Relaxed structures from a DFT study of an O vacancy near the interface of monoclinic HfO2(001) on amorphous SiO2

They can include metastable forms and reference structures, such as a clean host or a free molecule. Learned potentials proposed many of the starting structures, and made any amorphous part.

A reaction's end (H2Hf50O178Si39), relaxed in r2SCAN:
269
Lattice="11.4649 0 0 0.1224 11.5557 0 0 0 26.6217" pbc="T T T"
O 10.525 1.834 0.097
O 0.574 4.078 0.053
O 2.909 8.647 0.085
O 7.96 8.846 0.123
O 3.48 11.323 0.084
O 1.22 6.722 0.209
O 6.138 4.163 0.295
O 2.803 2.299 0.496
O 0.605 9.298 0.507
O 7.475 0.258 0.607
O 9.669 5.267 0.559
Hf 5.704 11.402 0.67
O 5.49 7.008 0.754
Hf 3.578 6.777 0.932
Hf 10.012 9.011 0.977
Hf 0.804 2.233 1.224
Hf 7.751 4.499 1.23
Hf 9.142 0.794 1.398
Hf 4.728 3.187 1.382
Hf 2.427 10.098 1.549
Hf 0.154 5.58 1.589
O 3.615 4.902 1.743
Hf 6.841 7.996 1.687
O 1.211 0.315 1.772
O 8.316 2.696 1.795
O 5.863 9.734 1.882
O 10.652 7.353 2.003
O 5.48 1.444 2.353
O 10.143 10.693 2.396
O 0.926 3.77 2.546
O 7.763 6.166 2.464
O 3.304 8.349 2.56
O 10.828 1.748 2.738
O 8.634 8.671 2.724
O 6.304 4.025 2.818
O 1.682 6.271 2.836
O 3.862 10.966 2.783
O 3.551 2.856 3.227
O 10.353 5.123 3.247
O 8.154 0.566 3.276
O 1.26 9.739 3.267
O 5.906 7.588 3.5
Hf 0.226 0.005 3.655
Hf 7.155 2.3 3.682
Hf 2.631 4.623 3.703
Hf 9.51 6.972 3.715
Hf 4.846 9.355 3.749
Hf 3.983 1.058 4.029
Hf 1.784 7.936 4.129
Hf 8.68 10.309 4.097
Hf 10.87 3.356 4.16
Hf 6.331 5.691 4.176
O 1.945 0.794 4.409
O 6.664 10.044 4.45
O 8.863 3.043 4.506
O 4.332 5.4 4.471
O 11.238 7.566 4.568
O 5.875 1.325 5.029
O 10.559 10.559 5.046
O 1.32 3.644 5.104
O 8.235 5.935 5.122
O 3.657 8.257 5.155
O 11.16 1.476 5.344
O 4.383 10.733 5.348
O 6.609 3.791 5.387
O 2.073 6.085 5.424
O 8.958 8.396 5.373
O 3.603 2.05 5.904
O 1.371 8.981 5.92
O 8.289 11.31 5.926
O 10.506 4.384 5.97
O 5.967 6.592 6.056
Hf 1.6 1.745 6.292
Hf 10.857 8.63 6.345
Hf 6.288 10.97 6.297
Hf 8.486 4.062 6.355
Hf 3.936 6.363 6.381
Hf 9.911 0.427 6.716
Hf 5.324 2.758 6.718
Hf 3.112 9.663 6.743
Hf 0.78 5.07 6.794
Hf 7.709 7.354 6.792
O 2.141 11.455 7.044
O 8.979 2.248 7.14
O 4.363 4.537 7.136
O 6.715 9.129 7.09
O 11.322 6.865 7.239
O 10.885 10.286 7.648
O 6.216 1.056 7.657
O 1.655 3.36 7.717
O 8.584 5.657 7.783
O 4.006 7.966 7.759
O 4.784 10.531 7.932
O 0.104 1.3 7.964
O 7.019 3.632 8.001
O 2.449 5.926 8.049
O 9.354 8.205 8.03
O 8.831 0.096 8.524
O 4.279 2.44 8.541
O 2.01 9.31 8.511
O 11.158 4.717 8.638
O 6.674 7.046 8.685
Hf 7.916 1.885 8.916
Hf 5.668 8.818 8.939
Hf 1.092 11.125 8.889
Hf 3.318 4.215 8.982
Hf 10.236 6.528 9.073
Hf 4.703 0.609 9.286
Hf 0.16 2.903 9.389
Hf 7.1 5.216 9.445
Hf 9.383 9.843 9.36
Hf 2.493 7.565 9.454
O 2.705 0.27 9.674
O 7.389 9.561 9.714
O 5.09 4.899 9.848
O 9.637 2.448 9.892
O 0.529 7.111 9.929
O 11.261 10.146 10.212
O 6.586 0.856 10.258
O 2.022 3.187 10.316
O 8.968 5.412 10.443
O 4.425 7.747 10.375
O 5.132 10.245 10.51
O 0.462 1.007 10.569
O 7.335 3.308 10.551
O 2.824 5.61 10.649
O 9.694 7.949 10.708
O 4.311 1.63 11.075
O 2.106 8.853 11.112
O 8.959 10.977 11.138
O 11.252 3.872 11.289
Hf 2.314 1.232 11.545
O 6.703 6.119 11.483
Hf 9.213 3.629 11.627
Hf 4.701 5.927 11.625
Hf 7.054 10.473 11.603
Hf 0.112 8.27 11.716
Hf 10.618 -0.001 11.846
Hf 6.12 2.211 11.803
Hf 3.851 9.484 11.894
Hf 1.54 4.61 12.061
Hf 8.409 7.021 12.314
O 7.527 8.761 12.339
O 3.001 11.153 12.353
O 4.998 3.872 12.489
O 1.461 6.894 12.582
O 10.977 9.845 12.714
O 9.609 1.663 12.835
O 7.186 0.679 12.897
O 2.529 2.911 12.877
O 4.027 7.71 12.965
O 7.581 3.087 13.073
O 9.377 4.906 13.142
O 5.443 10.523 13.084
O 0.647 0.662 13.19
O 10.461 7.074 13.159
O 3.289 5.401 13.282
O 4.747 1.618 13.612
Si 3.991 3.14 13.569
Si 2.734 6.902 13.578
Si 8.212 1.719 13.682
O 0.485 4.816 13.706
Si 10.588 5.612 13.979
Si 4.989 0.064 14.235
O 7.971 6.863 14.253
O 1.576 9.836 14.268
Si 0.782 11.281 14.5
O 2.368 7.448 15.049
O 3.872 11.03 15.047
O 3.928 3.567 15.084
O 10.754 10.95 15.108
O 8.135 1.694 15.308
O 6.063 0.278 15.409
Si 1.615 8.8 15.528
O 8.952 8.954 15.546
O 10.423 5.504 15.597
O 1.481 0.429 15.737
Si 8.045 7.591 15.666
O 11.537 8.552 15.908
Si 10.329 9.648 16.002
O 6.548 7.942 16.148
Si 6.82 1.4 16.277
Si 2.877 11.141 16.3
O 5.956 2.775 16.525
Si 4.567 3.652 16.558
O 2.386 9.634 16.699
O 4.589 5.241 16.88
O 8.615 6.673 16.906
Si 9.984 5.853 17.122
O 3.478 0.334 17.528
O 3.473 3 17.548
O 4.345 7.822 17.477
O 10.194 10.148 17.518
O 2.159 6.28 17.585
Si 5.921 8.203 17.603
O 7.129 0.695 17.703
Si 3.77 6.329 17.791
O 11.072 6.825 17.828
O 6.34 9.719 17.956
O 9.889 4.613 18.22
Si 3.118 1.672 18.376
Si 0.95 6.48 18.645
O 1.553 1.6 18.714
Si 7.005 10.98 18.715
O 6.446 7.214 18.775
Si 10.048 10.512 19.069
O 5.932 4.584 19.236
H 3.932 6.037 19.213
O 10.748 0.31 19.372
O 8.456 10.648 19.38
O 0.662 5.13 19.499
Si 10.72 4.323 19.628
O 1.31 7.688 19.64
O 4.066 1.748 19.677
H 5.252 4.087 19.699
Si 0.385 1.396 19.815
O 11.037 2.773 19.888
Si 6.327 6.041 19.855
O 5.912 11.291 19.866
O 10.738 9.363 19.984
O 7.797 5.868 20.459
Si 0.732 8.898 20.519
O 1.834 10.1 20.463
Si 4.858 0.757 20.684
O 9.973 4.76 21.009
O 5.336 6.475 21.094
O 1.14 0.961 21.206
O 3.673 0.021 21.548
O 5.941 1.638 21.5
Si 8.528 5.071 21.642
Si 2.197 11.226 21.589
O 5.143 4.029 21.978
O 7.736 3.681 22.078
O 0.582 8.451 22.072
Si 6.3 2.954 22.354
Si 5.03 5.596 22.408
O 8.566 6.131 22.887
O 1.742 10.593 23.034
O 3.592 5.825 23.059
Si 0.774 9.315 23.422
O 6.103 5.834 23.598
O 6.129 2.451 23.897
Si 7.465 6.564 24.012
O 10.805 9.799 23.966
O 10.15 0.694 24.328
O 7.153 8.122 24.283
O 11.301 2.971 24.409
O 1.738 4.719 24.361
Si 3.265 5.188 24.526
O 8.305 10.388 24.492
O 3.566 1.435 24.573
O 1.363 8.379 24.599
O 10.703 5.463 24.783
Si 9.83 10.757 24.804
Si 4.853 2.43 24.881
O 4.193 3.896 24.873
Si 0.369 4.355 25.067
Si 11.129 1.599 25.199
Si 7.3 9.394 25.299
O 8.099 5.974 25.404
O 1.159 1.042 25.656
O 3.517 6.232 25.677
O 5.965 10.184 25.706
Si 9.678 6.174 25.807
Si 2.792 1.09 25.963
O 10.128 7.689 26.015
Si 1.411 8.207 26.198
O 5.242 1.83 26.357
O 9.995 10.761 26.422

A reaction's end (H2Hf50O178Si39), relaxed in r2SCAN:
269
Lattice="11.4649 0 0 0.1224 11.5557 0 0 0 26.6217" pbc="T T T"
O 10.465 1.818 0.113
O 0.466 4.076 0.067
O 2.861 8.639 0.092
O 7.899 8.817 0.089
O 3.42 11.323 0.082
O 1.144 6.731 0.195
O 6.159 4.161 0.308
O 2.756 2.3 0.512
O 9.575 5.324 0.472
O 0.567 9.306 0.511
O 7.434 0.236 0.633
Hf 5.657 11.4 0.689
O 5.431 7.003 0.758
Hf 3.521 6.776 0.955
Hf 9.969 9.011 0.961
Hf 0.757 2.231 1.224
Hf 7.76 4.482 1.256
Hf 9.105 0.775 1.407
Hf 4.722 3.192 1.384
Hf 2.391 10.098 1.547
Hf 0.104 5.586 1.572
O 3.6 4.892 1.748
Hf 6.803 7.979 1.671
O 1.174 0.311 1.772
O 8.3 2.675 1.818
O 5.838 9.719 1.884
O 10.603 7.347 1.987
O 5.464 1.446 2.365
O 10.119 10.682 2.398
O 0.9 3.773 2.545
O 7.731 6.162 2.469
O 3.278 8.353 2.568
O 10.803 1.744 2.747
O 8.595 8.668 2.715
O 6.282 4.015 2.831
O 1.661 6.272 2.803
O 3.85 10.969 2.768
O 3.536 2.853 3.232
O 10.298 5.107 3.211
O 8.133 0.554 3.294
O 1.24 9.736 3.273
O 5.878 7.579 3.499
Hf 0.206 0.002 3.656
Hf 7.137 2.292 3.693
Hf 2.61 4.618 3.69
Hf 9.479 6.971 3.706
Hf 4.83 9.35 3.745
Hf 3.969 1.053 4.027
Hf 1.767 7.93 4.125
Hf 8.662 10.296 4.097
Hf 10.854 3.353 4.155
Hf 6.311 5.687 4.175
O 1.933 0.786 4.409
O 8.851 3.037 4.507
O 4.313 5.391 4.473
O 6.649 10.032 4.454
O 11.219 7.559 4.551
O 5.862 1.311 5.038
O 10.546 10.548 5.047
O 1.309 3.634 5.103
O 8.218 5.927 5.117
O 3.646 8.246 5.159
O 11.148 1.469 5.342
O 4.368 10.725 5.345
O 6.599 3.778 5.392
O 2.057 6.079 5.406
O 8.944 8.387 5.369
O 3.596 2.043 5.911
O 1.362 8.97 5.919
O 8.281 11.294 5.932
O 10.498 4.386 5.957
O 5.955 6.588 6.058
Hf 1.593 1.736 6.288
Hf 8.48 4.054 6.348
Hf 10.85 8.62 6.338
Hf 6.279 10.962 6.296
Hf 3.924 6.357 6.374
Hf 9.907 0.412 6.713
Hf 5.32 2.745 6.72
Hf 3.109 9.652 6.742
Hf 0.777 5.06 6.786
Hf 7.702 7.344 6.788
O 2.146 11.448 7.045
O 8.976 2.235 7.13
O 4.369 4.53 7.137
O 6.717 9.122 7.098
O 11.316 6.852 7.223
O 10.889 10.274 7.646
O 6.219 1.048 7.66
O 1.665 3.35 7.72
O 8.585 5.652 7.77
O 4.012 7.956 7.768
O 4.786 10.523 7.934
O 0.109 1.289 7.958
O 7.026 3.628 7.999
O 2.45 5.922 8.031
O 9.357 8.195 8.03
O 8.836 0.083 8.526
O 2.016 9.303 8.507
O 4.294 2.433 8.558
O 11.169 4.707 8.626
O 6.68 7.037 8.688
Hf 7.924 1.875 8.907
Hf 5.68 8.811 8.942
Hf 1.106 11.118 8.886
Hf 3.335 4.213 8.973
Hf 10.244 6.517 9.066
Hf 4.715 0.595 9.296
Hf 0.18 2.892 9.381
Hf 7.123 5.207 9.434
Hf 2.511 7.558 9.449
Hf 9.396 9.832 9.358
O 2.721 0.254 9.689
O 7.406 9.537 9.729
O 9.653 2.442 9.867
O 5.116 4.899 9.854
O 0.541 7.117 9.903
O 11.276 10.131 10.206
O 6.607 0.842 10.254
O 2.053 3.169 10.323
O 8.986 5.38 10.399
O 4.447 7.735 10.394
O 7.35 3.296 10.541
O 5.15 10.233 10.512
O 0.482 0.998 10.562
O 2.848 5.603 10.617
O 9.7 7.925 10.728
O 4.34 1.599 11.104
O 2.129 8.857 11.099
O 8.987 10.957 11.142
O 11.277 3.867 11.26
O 6.742 6.126 11.531
Hf 2.335 1.218 11.562
Hf 9.238 3.632 11.591
Hf 4.737 5.928 11.617
Hf 7.076 10.463 11.604
Hf 0.136 8.261 11.697
Hf 6.151 2.2 11.801
Hf 10.772 11.537 11.84
Hf 3.866 9.475 11.903
Hf 1.593 4.585 12.024
Hf 8.442 7.043 12.391
O 7.542 8.766 12.388
O 3.038 11.146 12.382
O 5.04 3.86 12.473
O 1.49 6.874 12.531
O 11.023 9.836 12.715
O 9.665 1.658 12.795
O 7.23 0.673 12.876
O 2.586 2.903 12.902
O 4.017 7.735 13.017
O 7.634 3.078 13.058
O 9.385 4.944 13.092
O 5.467 10.524 13.077
O 0.721 0.662 13.164
O 3.316 5.403 13.247
O 10.527 7.076 13.151
Si 8.275 1.705 13.642
Si 4.052 3.152 13.583
O 0.517 4.781 13.643
Si 2.725 6.888 13.573
O 4.795 1.62 13.678
Si 10.633 5.592 13.92
Si 5.04 0.041 14.252
O 1.604 9.803 14.273
O 8.172 6.956 14.386
Si 0.861 11.283 14.476
O 2.261 7.365 15.05
O 4.093 3.712 15.063
O 3.958 11.006 15.113
O 10.81 11.051 15.058
O 8.231 1.657 15.267
O 6.184 0.179 15.374
O 10.477 5.41 15.519
Si 1.588 8.761 15.534
O 8.944 9.197 15.569
O 1.558 0.376 15.739
Si 8.326 7.694 15.796
O 11.5 8.648 15.958
Si 10.356 9.818 16.019
Si 6.932 1.312 16.221
Si 2.918 11.053 16.333
O 6.022 2.634 16.495
O 6.869 7.765 16.471
Si 4.652 3.517 16.558
O 2.448 9.528 16.684
O 9.252 7.018 16.982
Si 10.427 5.905 17.051
O 4.934 4.974 17.174
O 3.453 2.809 17.363
O 0.422 6.472 17.509
O 10.267 10.385 17.515
O 3.402 0.197 17.644
O 4.611 7.641 17.619
O 7.303 0.7 17.674
Si 6.11 8.286 17.78
O 6.319 9.881 17.815
O 10.095 4.747 18.169
Si 4.392 6.114 18.214
Si 3.049 1.613 18.358
O 2.819 5.872 18.495
O 1.48 1.643 18.708
H 7.745 3.572 18.713
Si 7.037 11.027 18.7
H 8.249 2.137 18.824
Si 1.312 6.332 18.859
Si 10.064 10.589 19.092
O 6.651 7.732 19.224
O 8.125 2.944 19.334
O 8.459 10.63 19.385
O 10.679 0.406 19.515
O 1.378 7.749 19.614
O 3.993 1.76 19.651
Si 10.671 4.411 19.68
O 0.603 5.24 19.809
O 5.931 11.38 19.818
Si 0.362 1.484 19.88
Si 5.962 6.412 19.91
O 10.765 9.379 19.908
O 11.054 2.881 20.003
O 7.168 5.376 20.228
O 1.811 10.165 20.447
Si 0.75 8.93 20.487
Si 4.822 0.796 20.65
O 9.678 4.927 20.847
O 1.168 1.029 21.234
O 5.21 6.729 21.331
Si 8.197 5.037 21.445
O 3.673 0.018 21.526
O 5.85 1.691 21.495
Si 2.192 11.264 21.59
O 5.114 4.13 21.967
O 0.573 8.485 22.04
O 7.675 3.666 22.179
Si 6.209 2.993 22.359
Si 4.923 5.654 22.503
O 8.17 6.286 22.517
O 1.722 10.618 23.026
O 3.457 5.778 23.112
Si 0.749 9.338 23.402
O 5.941 5.862 23.744
O 6.035 2.454 23.888
Si 7.336 6.639 23.876
O 10.769 9.808 23.934
O 7.034 8.187 24.216
O 10.098 0.686 24.327
O 11.156 2.986 24.428
O 1.705 4.577 24.414
O 8.26 10.39 24.487
O 3.509 1.439 24.589
Si 3.194 5.142 24.585
O 1.329 8.408 24.59
O 10.728 5.528 24.738
Si 9.787 10.746 24.792
Si 4.799 2.42 24.904
O 4.161 3.893 24.969
Si 0.291 4.343 25.073
O 8.145 6.041 25.15
Si 11.051 1.603 25.207
Si 7.233 9.406 25.278
O 1.098 1.079 25.661
O 3.415 6.217 25.711
Si 9.649 6.232 25.714
O 5.915 10.21 25.712
Si 2.732 1.097 25.974
O 10.109 7.738 25.977
Si 1.361 8.215 26.188
O 5.208 1.821 26.375
O 9.951 10.75 26.412

A reaction's end (H2Hf50O178Si39), relaxed in r2SCAN:
269
Lattice="11.4649 0 0 0.1224 11.5557 0 0 0 26.6217" pbc="T T T"
O 0.588 4.083 0.049
O 10.53 1.845 0.092
O 2.915 8.654 0.084
O 7.966 8.86 0.128
O 3.486 11.33 0.081
O 1.228 6.727 0.212
O 6.131 4.169 0.289
O 2.808 2.304 0.494
O 0.609 9.302 0.504
O 7.479 0.27 0.598
O 9.68 5.264 0.571
Hf 5.709 11.412 0.66
O 5.498 7.014 0.752
Hf 3.585 6.782 0.926
Hf 10.017 9.016 0.976
Hf 0.809 2.239 1.22
Hf 7.747 4.509 1.22
Hf 9.146 0.803 1.393
Hf 4.726 3.191 1.373
Hf 2.431 10.105 1.546
Hf 0.16 5.584 1.588
O 3.615 4.909 1.741
Hf 6.845 8.006 1.687
O 1.214 0.32 1.77
O 8.315 2.705 1.789
O 5.865 9.744 1.88
O 10.658 7.359 2.004
O 5.48 1.45 2.345
O 10.146 10.7 2.395
O 0.929 3.775 2.544
O 7.767 6.172 2.461
O 3.307 8.355 2.558
O 10.831 1.754 2.735
O 8.639 8.677 2.725
O 6.305 4.034 2.813
O 1.684 6.276 2.839
O 3.862 10.971 2.784
O 3.553 2.861 3.223
O 8.155 0.572 3.27
O 10.362 5.131 3.252
O 1.262 9.743 3.264
O 5.909 7.595 3.499
Hf 0.228 0.01 3.651
Hf 7.157 2.308 3.674
Hf 2.634 4.629 3.701
Hf 9.515 6.977 3.714
Hf 4.848 9.361 3.746
Hf 3.985 1.064 4.024
Hf 1.786 7.942 4.127
Hf 8.682 10.317 4.093
Hf 10.873 3.361 4.157
Hf 6.334 5.697 4.171
O 1.947 0.799 4.407
O 6.667 10.049 4.448
O 8.865 3.048 4.502
O 4.335 5.406 4.469
O 11.241 7.572 4.568
O 5.877 1.331 5.024
O 10.561 10.563 5.044
O 1.322 3.649 5.102
O 8.237 5.939 5.119
O 3.659 8.262 5.153
O 11.162 1.48 5.342
O 4.386 10.737 5.348
O 6.611 3.796 5.383
O 2.076 6.089 5.423
O 8.96 8.4 5.374
O 3.605 2.055 5.901
O 1.373 8.986 5.92
O 8.291 11.316 5.922
O 10.508 4.386 5.969
O 5.969 6.598 6.053
Hf 1.602 1.748 6.289
Hf 10.86 8.633 6.344
Hf 6.291 10.974 6.293
Hf 8.488 4.066 6.35
Hf 3.938 6.368 6.378
Hf 9.913 0.43 6.713
Hf 5.326 2.762 6.713
Hf 3.114 9.667 6.741
Hf 0.782 5.074 6.79
Hf 7.711 7.358 6.789
O 2.143 11.459 7.043
O 8.98 2.251 7.138
O 4.364 4.54 7.132
O 6.719 9.134 7.091
O 11.324 6.868 7.239
O 10.887 10.29 7.646
O 6.217 1.06 7.654
O 1.656 3.363 7.715
O 8.585 5.66 7.78
O 4.008 7.969 7.758
O 4.786 10.533 7.932
O 0.105 1.303 7.962
O 7.021 3.636 7.996
O 2.45 5.929 8.047
O 9.356 8.208 8.032
O 8.829 0.096 8.52
O 4.28 2.442 8.537
O 2.011 9.313 8.51
O 11.159 4.72 8.636
O 6.675 7.049 8.682
Hf 7.916 1.886 8.911
Hf 5.669 8.82 8.938
Hf 1.092 11.127 8.886
Hf 3.319 4.218 8.977
Hf 10.237 6.53 9.072
Hf 4.703 0.611 9.281
Hf 0.16 2.905 9.385
Hf 7.103 5.219 9.438
Hf 9.383 9.846 9.359
Hf 2.494 7.567 9.451
O 2.705 0.271 9.672
O 7.39 9.557 9.72
O 5.092 4.904 9.842
O 9.638 2.447 9.889
O 0.531 7.113 9.929
O 11.26 10.149 10.209
O 6.587 0.855 10.254
O 2.022 3.189 10.312
O 8.968 5.411 10.438
O 4.426 7.749 10.374
O 7.334 3.309 10.543
O 5.133 10.245 10.513
O 0.463 1.009 10.568
O 2.825 5.611 10.645
O 9.695 7.945 10.714
O 4.31 1.632 11.069
O 2.106 8.852 11.113
O 8.958 10.98 11.137
O 11.251 3.875 11.284
Hf 2.316 1.23 11.54
O 6.706 6.124 11.482
Hf 9.212 3.633 11.62
Hf 4.703 5.927 11.618
Hf 7.056 10.473 11.605
Hf 0.112 8.267 11.718
Hf 10.618 0.001 11.842
Hf 6.12 2.21 11.796
Hf 3.851 9.483 11.895
Hf 1.539 4.61 12.054
Hf 8.408 7.022 12.324
O 7.533 8.764 12.351
O 3.003 11.153 12.353
O 4.999 3.873 12.476
O 1.462 6.888 12.581
O 10.975 9.845 12.709
O 9.61 1.667 12.834
O 7.186 0.682 12.898
O 2.526 2.911 12.87
O 4.026 7.706 12.965
O 7.579 3.092 13.064
O 9.377 4.907 13.14
O 5.447 10.527 13.089
O 0.644 0.647 13.193
O 10.46 7.075 13.173
O 3.291 5.393 13.274
O 4.745 1.621 13.6
Si 3.99 3.145 13.556
Si 2.736 6.893 13.575
Si 8.212 1.727 13.677
O 0.487 4.812 13.704
Si 10.589 5.606 13.98
Si 4.986 0.072 14.233
O 7.957 6.853 14.263
O 1.575 9.809 14.261
Si 0.774 11.253 14.494
O 3.869 11.031 15.04
O 3.936 3.567 15.071
O 2.372 7.422 15.052
O 10.747 10.919 15.103
O 8.129 1.716 15.305
O 6.048 0.309 15.416
Si 1.622 8.777 15.526
O 10.418 5.482 15.599
O 8.958 8.917 15.575
O 1.467 0.396 15.737
Si 8.037 7.564 15.685
O 11.546 8.53 15.914
Si 10.335 9.623 16.011
O 6.549 7.925 16.181
Si 6.818 1.424 16.277
Si 2.874 11.123 16.296
O 5.964 2.808 16.55
Si 4.542 3.644 16.556
O 2.405 9.608 16.689
O 4.583 5.227 16.888
O 8.598 6.623 16.918
Si 9.984 5.828 17.126
O 3.462 0.314 17.528
O 3.441 2.968 17.514
O 4.368 7.8 17.531
O 10.214 10.133 17.523
O 2.178 6.272 17.621
Si 5.924 8.26 17.623
O 7.142 0.743 17.71
Si 3.79 6.304 17.832
O 11.077 6.797 17.823
O 6.29 9.811 17.869
O 9.865 4.598 18.24
Si 3.092 1.655 18.369
H 6.807 4.377 18.643
O 1.523 1.583 18.694
Si 0.95 6.465 18.657
Si 6.99 11.01 18.695
O 6.519 7.416 18.871
Si 10.035 10.499 19.07
O 6.085 4.732 19.171
H 3.974 5.979 19.24
O 8.436 10.631 19.347
O 10.724 0.301 19.384
O 0.654 5.113 19.504
Si 10.715 4.308 19.645
O 4.025 1.72 19.672
O 1.286 7.677 19.654
Si 0.373 1.38 19.813
O 11.023 2.757 19.895
Si 6.42 6.169 19.872
O 5.911 11.3 19.86
O 10.717 9.354 19.995
O 7.87 5.998 20.525
Si 0.714 8.891 20.527
O 1.821 10.089 20.464
Si 4.843 0.76 20.677
O 9.973 4.744 21.027
O 5.356 6.475 21.075
O 1.139 0.951 21.198
O 3.673 0.006 21.55
O 5.927 1.645 21.486
Si 2.197 11.217 21.585
Si 8.543 5.096 21.673
O 7.705 3.714 22.037
O 5.108 4.033 21.988
O 0.568 8.447 22.081
Si 6.273 2.971 22.328
Si 5.031 5.598 22.389
O 8.6 6.105 22.955
O 1.741 10.589 23.032
O 3.602 5.86 23.053
Si 0.772 9.314 23.427
O 6.113 5.841 23.578
O 6.127 2.464 23.877
Si 7.465 6.554 24.04
O 10.809 9.803 23.977
O 10.155 0.702 24.328
O 7.164 8.116 24.299
O 11.322 2.976 24.403
O 1.738 4.752 24.351
Si 3.271 5.208 24.512
O 8.309 10.392 24.492
O 3.565 1.444 24.565
O 1.365 8.377 24.6
O 10.696 5.459 24.792
Si 9.833 10.766 24.807
Si 4.854 2.443 24.866
O 4.187 3.907 24.862
Si 0.378 4.364 25.064
Si 11.137 1.607 25.195
Si 7.306 9.398 25.302
O 8.085 5.968 25.446
O 1.164 1.044 25.657
O 3.526 6.243 25.672
O 5.969 10.185 25.703
Si 9.676 6.17 25.819
Si 2.799 1.097 25.957
O 10.123 7.686 26.02
Si 1.417 8.211 26.198
O 5.243 1.838 26.344
O 9.998 10.771 26.424
